Relaxed structures from a DFT study of gaseous ZnMe(GeH3); name: (germyl)(methyl)zinc

They can include metastable forms and fragments. An ion may have rearranged or come apart. Learned potentials proposed many of the starting structures.

The neutral form of ZnMe(GeH3) (1 C, 1 Ge, 6 H and 1 Zn atoms, singlet), relaxed in ωB97X-D3(BJ):
9
pbc="F F F"
Zn 0.067 0.092 0.235
C 0.592 0.813 1.97
H -0.283 1.045 2.583
H 1.209 0.099 2.524
H 1.171 1.734 1.852
Ge -0.57 -0.783 -1.893
H -1.959 -1.45 -1.872
H -0.637 0.302 -2.985
H 0.409 -1.852 -2.414

The cation of ZnMe(GeH3) (1 C, 1 Ge, 6 H and 1 Zn atoms, charge +1, doublet), relaxed in ωB97X-D3(BJ):
9
pbc="F F F"
Zn 0.084 0.078 0.218
C 0.756 0.712 2.009
H -0.143 0.833 2.61
H 1.413 -0.085 2.352
H 1.271 1.646 1.791
Ge -0.775 -0.731 -2.06
H -2.167 -1.212 -1.677
H -0.694 0.56 -2.862
H 0.255 -1.802 -2.382

The anion of ZnMe(GeH3) (1 C, 1 Ge, 6 H and 1 Zn atoms, charge -1, doublet), relaxed in ωB97X-D3(BJ):
9
pbc="F F F"
Zn 0.62 -0.789 0.544
C 0.531 0.743 1.877
H -0.515 0.962 2.129
H 1.069 0.533 2.806
H 0.958 1.653 1.433
Ge -0.436 -0.785 -1.711
H -1.992 -0.568 -1.77
H 0.053 0.318 -2.718
H -0.289 -2.067 -2.591

The neutral form of Zn(GeH3) (1 Ge, 3 H and 1 Zn atoms, doublet), relaxed in ωB97X-D3(BJ):
5
pbc="F F F"
Zn -0.008 -1.673 1.645
Ge 0.001 0.116 -0.114
H -1.223 1.041 0.014
H -0.026 -0.485 -1.532
H 1.257 1.001 -0.014

The cation of Zn(GeH3) (1 Ge, 3 H and 1 Zn atoms, charge +1, singlet), relaxed in ωB97X-D3(BJ):
5
pbc="F F F"
Zn 0.003 -1.531 1.536
Ge -0.001 0.232 -0.233
H -1.276 0.979 0.115
H -0.034 -0.621 -1.489
H 1.308 0.942 0.071

The anion of Zn(GeH3) (1 Ge, 3 H and 1 Zn atoms, charge -1, singlet), relaxed in ωB97X-D3(BJ):
5
pbc="F F F"
Zn -0.005 -1.916 1.885
Ge 0 0.062 -0.064
H -1.185 1.118 -0.099
H -0.022 -0.349 -1.597
H 1.212 1.086 -0.125
